Relaxed structures from a DFT study of HexSH adsorbed on amorphous SiO2 with 2.1 OSiMe3 and 2.1 OH per nm²

They can include metastable forms and reference structures, such as a clean host or a free molecule. Learned potentials proposed many of the starting structures, and made any amorphous part.

A slab (C15H50O60SSi32), relaxed in r2SCAN+rVV10 with the first 34 atoms held:
158
Lattice="12.0481 0 0 -0.1842 12.0409 0 0 0 38" pbc="T T F"
H 6.495 8.504 5
H 1.397 2.37 5.221
H 5.891 4.253 5.189
H 11.44 11.547 5.236
O 0.269 11.591 5.618
O 0.771 2.226 5.933
O 8.161 3.645 6.092
H 10.633 4.226 6.212
Si 6.606 3.958 6.436
Si 6.571 8.685 6.449
Si 0.771 0.764 6.654
O 7.192 10.182 6.744
H 2.94 4.14 6.884
Si 9.444 3.98 7.027
O 5.941 2.668 7.147
O 7.549 7.546 7.092
O 5.076 8.57 7.086
O 2.237 0.405 7.21
O 6.488 5.182 7.481
O 9.145 0.083 7.704
O 11.695 0.874 7.784
O 9.067 5.368 7.81
O 3.884 10.753 7.875
O 9.703 2.679 7.951
Si 7.654 6.183 7.968
Si 7.948 10.878 8
Si 3.326 0.06 8.346
Si 10.2 1.178 8.301
Si 4.285 9.267 8.312
O 8.806 9.659 8.647
O 2.967 8.441 8.835
O 6.863 11.426 9.101
O 5.329 9.28 9.562
O 2.308 11.819 9.685
Si 3.018 4.294 8.329
O 3.015 5.891 8.449
O 4.471 1.164 8.662
Si 5.366 2.515 8.666
O 4.389 3.749 8.989
O 1.815 3.583 9.154
O 7.326 6.431 9.531
Si 2.848 7.014 9.566
O 6.54 2.617 9.794
O 10.343 1.096 9.906
Si 9.201 9.485 10.217
O 1.403 6.765 10.266
O 10.669 10.051 10.518
O 11.746 3.264 10.553
O 4.14 7.018 10.564
Si 1.314 3.309 10.674
O 9.015 7.97 10.713
Si 7.098 11.483 10.703
O 9.047 3.17 10.784
Si 10.464 2.36 10.928
Si 4.969 8.386 10.904
Si 7.608 2.439 11.002
Si 7.674 7.085 10.961
Si 2.022 0.282 11.143
O 7.931 0.857 11.08
O 8.173 10.361 11.106
O 1.974 1.915 11.225
O 0.348 11.798 11.423
O 6.415 7.989 11.492
O 1.727 4.569 11.639
Si 1.182 6.109 11.744
O 5.846 11.272 11.706
Si 11.394 10.618 11.848
O 3.975 9.228 11.855
O 7.966 6.033 12.139
O 2.809 11.618 12.241
O 10.739 1.842 12.422
O 11.732 6.087 12.368
O 0.165 9.339 12.401
O 7.096 2.799 12.5
O 1.955 7.207 12.676
Si 3.374 10.261 12.943
O 10.333 11.286 12.911
Si 1.144 8.46 13.357
Si 5.954 11.24 13.352
Si 10.306 0.764 13.542
H 8.03 10.391 13.473
Si 8.29 6.369 13.713
Si 7.333 1.878 13.837
O 9.746 7.098 13.773
O 7.15 10.254 13.848
O 6.22 0.712 13.87
O 8.76 1.117 13.883
Si 11.245 6.516 13.883
O 2.256 9.521 13.856
O 4.579 10.648 13.941
H 4.143 2.9 13.996
H 4.754 4.56 14.056
H 7.066 8.247 14.077
H 2.033 0.39 14.273
O 7.169 7.331 14.374
O 0.164 7.737 14.421
O 8.456 5.034 14.572
C 4.386 3.729 14.666
H 7.813 4.319 14.699
H 4.12 7.477 14.816
O 11.189 0.929 14.86
O 11.387 5.278 14.887
O 7.061 2.828 15.113
H 3.455 4.058 15.136
H 11.446 10.03 15.065
C 1.913 0.631 15.329
H 2.128 1.697 15.443
H 2.532 7.16 15.528
C 3.588 7.314 15.758
H 2.671 0.074 15.885
Si 0.201 0.237 15.936
Si 5.643 3.225 15.943
C 11.728 10.453 16.029
H 5.829 8.829 16.141
H 3.97 6.383 16.184
H 4.931 0.888 16.277
H 10.301 2.793 16.267
H 3.41 9.397 16.282
H 0.549 9.9 16.396
Si 11.185 5.099 16.53
H 6.428 5.517 16.492
H 9.034 3.935 16.708
H 1.331 3.975 16.734
C 3.801 8.473 16.721
H 10.892 10.265 16.706
S 8.077 11.551 16.741
H 9.434 6.823 16.811
H 7.95 9.211 16.768
C 5.095 1.75 16.926
C 10.07 3.658 16.892
H 11.042 7.545 16.981
C 6.107 4.638 17.057
H 1.477 5.699 17.074
C 5.271 8.658 17.068
C 0.846 4.821 17.228
C 10.438 6.666 17.218
H 4.16 1.965 17.45
H 5.661 7.718 17.482
C 12.029 0.964 17.633
H 3.23 8.299 17.642
C 8.057 9.933 17.582
H 5.335 10.753 17.574
H 5.846 1.469 17.668
H 0.236 2.023 17.681
H 6.915 4.353 17.734
H 5.25 4.93 17.669
H 8.52 0.249 17.835
H 10.168 3.356 17.938
H 11.007 0.84 17.995
H 9.036 9.763 18.032
C 5.533 9.789 18.054
H 0.646 0.429 18.319
H 0.815 4.612 18.3
H 10.347 6.602 18.306
C 6.951 9.773 18.617
H 4.829 9.708 18.891
H 7.117 8.815 19.127
H 7.063 10.553 19.378

A slab (C15H50O60SSi32), relaxed in r2SCAN+rVV10 with the first 34 atoms held:
158
Lattice="12.0481 0 0 -0.1842 12.0409 0 0 0 38" pbc="T T F"
H 6.495 8.504 5
H 1.397 2.37 5.221
H 5.891 4.253 5.189
H 11.44 11.547 5.236
O 0.269 11.591 5.618
O 0.771 2.226 5.933
O 8.161 3.645 6.092
H 10.633 4.226 6.212
Si 6.606 3.958 6.436
Si 6.571 8.685 6.449
Si 0.771 0.764 6.654
O 7.192 10.182 6.744
H 2.94 4.14 6.884
Si 9.444 3.98 7.027
O 5.941 2.668 7.147
O 7.549 7.546 7.092
O 5.076 8.57 7.086
O 2.237 0.405 7.21
O 6.488 5.182 7.481
O 9.145 0.083 7.704
O 11.695 0.874 7.784
O 9.067 5.368 7.81
O 3.884 10.753 7.875
O 9.703 2.679 7.951
Si 7.654 6.183 7.968
Si 7.948 10.878 8
Si 3.326 0.06 8.346
Si 10.2 1.178 8.301
Si 4.285 9.267 8.312
O 8.806 9.659 8.647
O 2.967 8.441 8.835
O 6.863 11.426 9.101
O 5.329 9.28 9.562
O 2.308 11.819 9.685
Si 3.012 4.296 8.332
O 3.02 5.893 8.457
O 4.472 1.161 8.66
Si 5.362 2.514 8.663
O 4.38 3.742 8.99
O 1.801 3.606 9.162
O 7.317 6.455 9.521
Si 2.856 7.019 9.572
O 6.539 2.617 9.787
O 10.335 1.099 9.906
Si 9.189 9.474 10.215
O 1.414 6.789 10.277
O 10.666 10.028 10.472
O 11.732 3.261 10.564
O 4.141 7.026 10.576
Si 1.299 3.318 10.679
O 9.01 7.968 10.739
Si 7.092 11.492 10.7
O 9.037 3.168 10.801
Si 10.451 2.355 10.939
Si 4.979 8.388 10.915
Si 7.597 2.438 11.003
Si 7.675 7.065 10.969
Si 2.004 0.297 11.133
O 7.942 0.858 11.067
O 8.149 10.346 11.108
O 1.979 1.931 11.22
O 0.309 11.847 11.343
O 6.417 7.96 11.516
O 1.686 4.582 11.653
Si 1.158 6.127 11.742
O 5.826 11.317 11.692
Si 11.408 10.628 11.774
O 3.986 9.245 11.861
O 8.006 5.933 12.052
O 11.685 6.173 12.308
O 0.264 9.395 12.299
O 2.739 11.61 12.262
O 10.731 1.819 12.428
O 7.041 2.773 12.489
O 1.924 7.189 12.726
O 10.319 11.245 12.826
Si 3.357 10.268 12.946
H 7.838 10.158 13.168
Si 1.131 8.492 13.33
Si 5.92 11.296 13.338
Si 10.262 0.698 13.487
Si 8.426 5.899 13.625
O 8.715 1.046 13.83
Si 7.323 1.873 13.829
O 7.164 10.379 13.823
O 6.159 0.755 13.901
Si 11.265 6.539 13.861
O 9.695 6.904 13.865
O 2.274 9.493 13.881
O 4.551 10.695 13.937
O 8.949 4.414 13.988
H 4.159 3.475 14.351
O 0.048 7.874 14.361
H 5.158 4.934 14.491
O 7.16 6.359 14.511
H 8.439 3.966 14.68
O 11.127 0.77 14.833
O 11.686 5.323 14.803
C 4.661 4.143 15.056
O 7.187 2.78 15.157
H 7.263 7.015 15.232
H 10.436 9.677 15.238
H 7.039 9.338 15.591
H 1.191 10.887 15.639
H 0.443 2.565 15.716
H 1.916 3.53 15.729
H 3.891 4.611 15.677
H 9.01 10.599 15.731
H 4.927 7.527 15.802
C 10.037 10.344 16.005
H 4.661 1.078 16.119
Si 5.885 3.237 16.121
H 4.62 9.22 16.207
Si 11.055 11.888 16.217
C 0.984 3.338 16.264
Si -0.039 4.884 16.362
H 1.591 0.367 16.51
C 0.805 11.497 16.46
H 1.814 6.488 16.58
C 5.086 8.299 16.557
H 9.828 3.793 16.742
S 6.892 8.598 16.707
C 5.131 1.711 16.874
H 9.995 9.785 16.944
H 7.002 5.255 17.023
C 10.381 4.605 17.221
H 9.761 5.505 17.173
C 0.92 6.264 17.169
H 0.334 7.184 17.234
H 1.237 2.949 17.255
H 5.876 1.11 17.403
H 9.514 1.14 17.414
C 6.598 4.33 17.442
H 0.965 10.94 17.385
C 10.548 0.851 17.624
H 4.364 1.999 17.599
H 3.504 7.517 17.749
H 11.122 1.762 17.798
H 3.709 10.543 17.791
C 4.532 7.859 17.906
H 7.399 3.826 17.988
H 5.823 4.599 18.164
H 1.241 5.993 18.179
H 5.098 6.986 18.247
H 10.51 4.346 18.275
H 10.549 0.269 18.549
H 2.761 0.641 18.747
H 2.529 9.628 18.711
C 3.538 10.059 18.76
C 4.543 8.936 18.988
H 5.55 9.358 19.074
C 2.691 0.141 19.715
H 1.508 11.742 19.782
C 3.585 11.117 19.857
H 4.574 11.59 19.851
H 4.325 8.465 19.952
H 2.771 0.901 20.494
H 3.489 10.627 20.833

A slab (C15H50O60SSi32), relaxed in r2SCAN+rVV10 with the first 34 atoms held:
158
Lattice="12.0481 0 0 -0.1842 12.0409 0 0 0 38" pbc="T T F"
H 6.495 8.504 5
H 1.397 2.37 5.221
H 5.891 4.253 5.189
H 11.44 11.547 5.236
O 0.269 11.591 5.618
O 0.771 2.226 5.933
O 8.161 3.645 6.092
H 10.633 4.226 6.212
Si 6.606 3.958 6.436
Si 6.571 8.685 6.449
Si 0.771 0.764 6.654
O 7.192 10.182 6.744
H 2.94 4.14 6.884
Si 9.444 3.98 7.027
O 5.941 2.668 7.147
O 7.549 7.546 7.092
O 5.076 8.57 7.086
O 2.237 0.405 7.21
O 6.488 5.182 7.481
O 9.145 0.083 7.704
O 11.695 0.874 7.784
O 9.067 5.368 7.81
O 3.884 10.753 7.875
O 9.703 2.679 7.951
Si 7.654 6.183 7.968
Si 7.948 10.878 8
Si 3.326 0.06 8.346
Si 10.2 1.178 8.301
Si 4.285 9.267 8.312
O 8.806 9.659 8.647
O 2.967 8.441 8.835
O 6.863 11.426 9.101
O 5.329 9.28 9.562
O 2.308 11.819 9.685
Si 3.014 4.297 8.332
O 3.027 5.893 8.46
O 4.474 1.16 8.66
Si 5.365 2.512 8.665
O 4.38 3.739 8.992
O 1.798 3.61 9.159
O 7.319 6.458 9.523
Si 2.861 7.02 9.574
O 6.544 2.614 9.788
O 10.347 1.104 9.906
Si 9.192 9.474 10.212
O 1.422 6.788 10.285
O 10.668 10.039 10.45
O 11.736 3.274 10.58
O 4.143 7.03 10.581
Si 1.305 3.326 10.68
O 9.014 7.967 10.741
Si 7.097 11.486 10.701
O 9.043 3.164 10.808
Si 10.461 2.355 10.946
Si 4.976 8.397 10.92
Si 7.603 2.43 11.002
Si 7.676 7.071 10.969
Si 2.009 0.302 11.132
O 7.951 0.852 11.063
O 8.154 10.342 11.107
O 1.976 1.934 11.214
O 0.323 11.831 11.358
O 6.414 7.96 11.523
O 1.719 4.583 11.652
O 5.836 11.306 11.697
Si 1.186 6.126 11.753
Si 11.409 10.614 11.763
O 3.977 9.254 11.86
O 7.992 5.94 12.06
O 11.719 6.142 12.329
O 0.234 9.353 12.27
O 2.767 11.641 12.251
O 10.747 1.804 12.43
O 7.049 2.76 12.49
O 1.942 7.2 12.733
O 10.319 11.229 12.817
Si 3.35 10.288 12.94
H 7.859 10.154 13.231
Si 1.126 8.5 13.323
Si 5.929 11.274 13.344
Si 10.279 0.68 13.485
Si 8.473 5.824 13.611
O 8.735 1.036 13.837
Si 7.34 1.859 13.829
O 7.137 10.326 13.847
O 6.184 0.736 13.902
O 9.045 4.341 13.921
Si 11.292 6.522 13.875
O 9.717 6.856 13.854
O 2.225 9.555 13.853
O 4.542 10.706 13.934
H 4.22 3.112 14.069
H 5.084 4.653 14.077
O 0.055 7.873 14.363
H 6.5 6.689 14.489
H 8.56 3.91 14.642
C 4.603 3.908 14.713
O 7.292 6.14 14.653
O 11.147 0.726 14.833
O 11.728 5.329 14.843
O 7.191 2.771 15.155
H 3.739 4.382 15.187
S 4.717 7.75 15.175
H 10.441 9.65 15.254
H 8.961 10.517 15.678
H 0.406 2.595 15.846
H 6.692 8.882 15.82
H 4.387 6.673 15.906
H 1.153 10.902 15.911
Si 5.789 3.222 15.976
C 9.987 10.309 15.996
H 4.694 0.998 16.065
H 1.873 3.546 16.062
Si 10.955 11.88 16.247
Si 11.905 4.919 16.433
C 5.835 8.541 16.399
H 4.999 10.515 16.45
C 0.873 3.365 16.464
H 9.707 3.805 16.702
C 0.678 11.518 16.68
H 1.447 0.394 16.781
C 5.058 1.719 16.799
H 6.769 5.329 16.814
H 1.707 6.516 16.855
H 9.933 9.754 16.937
H 9.579 5.541 16.999
H 6.181 7.754 17.069
H 9.291 1.148 17.221
C 10.208 4.661 17.16
H 3.135 9.139 17.219
C 5.208 9.706 17.153
C 6.298 4.456 17.268
C 0.738 6.305 17.316
H 0.158 7.231 17.29
H 5.788 1.216 17.438
H 4.213 2.013 17.429
C 10.298 0.872 17.549
H 0.986 2.974 17.478
H 0.744 10.971 17.625
H 10.843 1.792 17.761
H 5.426 4.785 17.842
H 5.972 10.08 17.847
C 3.938 9.374 17.927
H 7.005 4.011 17.972
H 10.254 4.479 18.237
H 0.913 6.046 18.364
H 4.232 7.281 18.365
H 10.202 0.315 18.485
H 3.616 10.272 18.465
C 4.088 8.222 18.913
H 1.974 8.055 19.226
H 4.995 8.36 19.517
C 2.884 8.073 19.834
H 2.985 5.923 20.074
H 2.809 8.961 20.47
C 2.95 6.821 20.697
H 3.847 6.82 21.321
H 2.085 6.735 21.356

A slab (C15H50O60SSi32), relaxed in r2SCAN+rVV10 with the first 34 atoms held:
158
Lattice="12.0481 0 0 -0.1842 12.0409 0 0 0 38" pbc="T T F"
H 6.495 8.504 5
H 1.397 2.37 5.221
H 5.891 4.253 5.189
H 11.44 11.547 5.236
O 0.269 11.591 5.618
O 0.771 2.226 5.933
O 8.161 3.645 6.092
H 10.633 4.226 6.212
Si 6.606 3.958 6.436
Si 6.571 8.685 6.449
Si 0.771 0.764 6.654
O 7.192 10.182 6.744
H 2.94 4.14 6.884
Si 9.444 3.98 7.027
O 5.941 2.668 7.147
O 7.549 7.546 7.092
O 5.076 8.57 7.086
O 2.237 0.405 7.21
O 6.488 5.182 7.481
O 9.145 0.083 7.704
O 11.695 0.874 7.784
O 9.067 5.368 7.81
O 3.884 10.753 7.875
O 9.703 2.679 7.951
Si 7.654 6.183 7.968
Si 7.948 10.878 8
Si 3.326 0.06 8.346
Si 10.2 1.178 8.301
Si 4.285 9.267 8.312
O 8.806 9.659 8.647
O 2.967 8.441 8.835
O 6.863 11.426 9.101
O 5.329 9.28 9.562
O 2.308 11.819 9.685
Si 3.013 4.295 8.332
O 3.017 5.892 8.452
O 4.473 1.162 8.661
Si 5.365 2.514 8.667
O 4.383 3.744 8.991
O 1.803 3.603 9.164
O 7.322 6.433 9.532
Si 2.854 7.017 9.569
O 6.535 2.615 9.804
O 10.335 1.089 9.907
Si 9.203 9.469 10.209
O 1.413 6.782 10.275
O 10.687 10.01 10.463
O 11.735 3.248 10.57
O 4.144 7.019 10.567
Si 1.302 3.315 10.682
O 9.008 7.962 10.722
Si 7.102 11.477 10.698
O 9.044 3.159 10.798
Si 10.456 2.341 10.943
Si 4.966 8.391 10.906
Si 7.604 2.431 11.012
Si 7.666 7.076 10.97
Si 2.009 0.292 11.138
O 7.932 0.85 11.081
O 8.181 10.355 11.101
O 1.978 1.926 11.222
O 0.32 11.826 11.364
O 6.411 7.989 11.5
O 1.685 4.579 11.655
Si 1.161 6.128 11.745
O 5.841 11.265 11.688
O 3.955 9.24 11.837
Si 11.412 10.605 11.779
O 7.958 6.018 12.141
O 11.693 6.179 12.318
O 0.246 9.365 12.319
O 2.759 11.62 12.263
O 10.721 1.811 12.44
O 7.104 2.773 12.519
O 1.945 7.187 12.717
O 10.305 11.228 12.814
Si 3.355 10.264 12.936
Si 1.143 8.477 13.341
H 7.973 10.276 13.329
Si 5.943 11.226 13.332
Si 10.283 0.676 13.501
Si 8.28 6.309 13.728
Si 7.337 1.835 13.845
O 9.715 7.078 13.803
O 7.137 10.23 13.812
O 6.205 0.69 13.871
O 8.741 1.022 13.88
Si 11.238 6.566 13.858
O 2.269 9.505 13.874
O 4.567 10.648 13.922
H 4.449 3.896 14.043
H 7.011 8.14 14.112
O 7.129 7.226 14.404
O 0.099 7.838 14.392
O 8.505 4.957 14.544
H 7.87 4.244 14.709
H 5.348 5.292 14.667
O 11.175 0.711 14.828
O 11.515 5.314 14.802
C 4.781 4.401 14.954
O 7.114 2.766 15.138
H 10.373 9.656 15.205
H 3.887 4.747 15.482
H 0.444 2.552 15.6
H 1.862 3.598 15.576
H 4.284 1.321 15.704
H 4.607 8.451 15.666
H 1.195 10.808 15.728
H 8.969 10.589 15.752
Si 5.775 3.267 16.045
C 10 10.313 15.993
C 0.962 3.344 16.142
H 6.705 9.838 16.22
Si 11.045 11.837 16.23
Si 11.921 4.838 16.337
H 4.166 10.769 16.43
H 3.048 8.629 16.453
C 0.782 11.417 16.536
H 1.575 0.279 16.619
C 4.794 1.776 16.556
H 1.727 6.459 16.62
C 4.131 8.621 16.637
H 9.762 3.707 16.738
H 9.964 9.731 16.918
H 5.434 1.015 17.01
H 1.28 2.948 17.111
H 4.166 6.536 17.102
C 4.506 10.011 17.133
H 7.076 5.033 17.164
C 0.815 6.213 17.171
H 0.221 7.126 17.249
H 4.034 2.064 17.289
C 10.346 4.473 17.252
H 9.726 5.371 17.306
H 9.501 1.133 17.378
S 6.293 10.248 17.431
C 6.498 4.167 17.494
H 0.893 10.851 17.465
C 10.523 0.82 17.61
C 4.47 7.473 17.581
H 5.555 7.412 17.712
H 11.115 1.717 17.797
H 7.159 3.518 18.073
H 4.041 10.228 18.097
H 5.709 4.528 18.158
H 1.11 5.915 18.181
H 10.537 4.134 18.273
H 10.487 0.239 18.535
H 2.727 7.814 18.798
C 3.791 7.58 18.941
H 3.507 5.468 19.198
H 4.217 8.416 19.507
C 3.914 6.31 19.773
H 4.974 6.086 19.933
H 2.132 6.604 20.972
C 3.198 6.409 21.113
H 3.296 5.49 21.693
H 3.605 7.226 21.712

A slab (C9H36O60Si32), relaxed in r2SCAN+rVV10 with the first 34 atoms held:
137
Lattice="12.0481 0 0 -0.1842 12.0409 0 0 0 31" pbc="T T F"
H 6.495 8.504 5
H 1.397 2.37 5.221
H 5.891 4.253 5.189
H 11.44 11.547 5.236
O 0.269 11.591 5.618
O 0.771 2.226 5.933
O 8.161 3.645 6.092
H 10.633 4.226 6.212
Si 6.606 3.958 6.436
Si 6.571 8.685 6.449
Si 0.771 0.764 6.654
O 7.192 10.182 6.744
H 2.94 4.14 6.884
Si 9.444 3.98 7.027
O 5.941 2.668 7.147
O 7.549 7.546 7.092
O 5.076 8.57 7.086
O 2.237 0.405 7.21
O 6.488 5.182 7.481
O 9.145 0.083 7.704
O 11.695 0.874 7.784
O 9.067 5.368 7.81
O 3.884 10.753 7.875
O 9.703 2.679 7.951
Si 7.654 6.183 7.968
Si 7.948 10.878 8
Si 3.326 0.06 8.346
Si 10.2 1.178 8.301
Si 4.285 9.267 8.312
O 8.806 9.659 8.647
O 2.967 8.441 8.835
O 6.863 11.426 9.101
O 5.329 9.28 9.562
O 2.308 11.819 9.685
Si 3.016 4.296 8.331
O 3.027 5.893 8.45
O 4.473 1.161 8.66
Si 5.365 2.513 8.666
O 4.384 3.742 8.991
O 1.805 3.606 9.163
O 7.318 6.44 9.528
Si 2.858 7.017 9.568
O 6.537 2.612 9.799
O 10.336 1.092 9.907
Si 9.203 9.471 10.21
O 1.416 6.778 10.268
O 10.684 10.017 10.467
O 11.738 3.251 10.567
O 4.145 7.022 10.571
Si 1.305 3.316 10.681
O 9.01 7.963 10.721
Si 7.102 11.476 10.701
O 9.044 3.161 10.795
Si 10.457 2.346 10.939
Si 4.968 8.394 10.91
Si 7.605 2.43 11.007
Si 7.667 7.078 10.965
Si 2.01 0.294 11.138
O 7.936 0.849 11.079
O 8.179 10.353 11.103
O 1.983 1.928 11.221
O 0.317 11.837 11.361
O 6.412 7.986 11.505
O 1.69 4.579 11.655
Si 1.165 6.127 11.739
O 5.847 11.266 11.698
O 3.962 9.243 11.845
Si 11.411 10.616 11.78
O 7.964 6.001 12.117
O 11.694 6.174 12.306
O 0.251 9.379 12.317
O 2.755 11.618 12.265
O 10.721 1.819 12.436
O 7.093 2.77 12.509
O 1.941 7.191 12.71
O 10.31 11.24 12.821
Si 3.358 10.266 12.945
Si 1.144 8.482 13.335
H 7.96 10.249 13.329
Si 5.947 11.222 13.345
Si 10.284 0.69 13.502
Si 8.307 6.233 13.705
Si 7.334 1.841 13.839
H 4.262 3.436 13.812
Si 11.243 6.563 13.846
O 9.713 7.054 13.792
O 7.14 10.237 13.839
O 6.209 0.69 13.881
O 8.745 1.043 13.887
O 2.271 9.501 13.877
O 4.564 10.656 13.933
H 5.252 4.895 13.953
H 6.982 7.991 14.22
O 8.603 4.846 14.437
O 7.131 7.064 14.444
O 0.091 7.842 14.378
C 4.665 4.167 14.518
H 7.954 4.188 14.728
O 11.18 0.737 14.826
O 11.539 5.317 14.793
H 3.82 4.708 14.953
O 7.096 2.777 15.133
H 10.485 9.663 15.208
H 0.507 2.599 15.62
H 1.9 3.678 15.693
H 1.262 10.874 15.704
H 9.05 10.528 15.776
H 4.459 1.214 15.899
Si 5.681 3.365 15.856
C 10.098 10.305 16.001
C 0.975 3.395 16.203
Si 11.097 11.861 16.221
Si 11.886 4.86 16.346
H 1.617 0.376 16.544
C 0.848 11.495 16.501
C 4.786 1.941 16.644
H 6.732 5.464 16.625
H 9.769 3.633 16.684
H 1.616 6.552 16.703
H 10.11 9.721 16.927
C 6.265 4.603 17.108
H 3.9 2.303 17.172
H 1.242 2.994 17.184
C 10.289 4.443 17.2
H 9.622 5.308 17.201
C 0.694 6.269 17.216
H 0.058 7.157 17.26
H 9.541 1.118 17.408
H 5.418 1.423 17.369
H 0.996 10.961 17.443
C 10.573 0.824 17.617
H 5.426 4.973 17.702
H 11.149 1.733 17.793
H 6.991 4.158 17.792
H 10.455 4.14 18.237
H 0.951 5.99 18.241
H 10.573 0.242 18.543
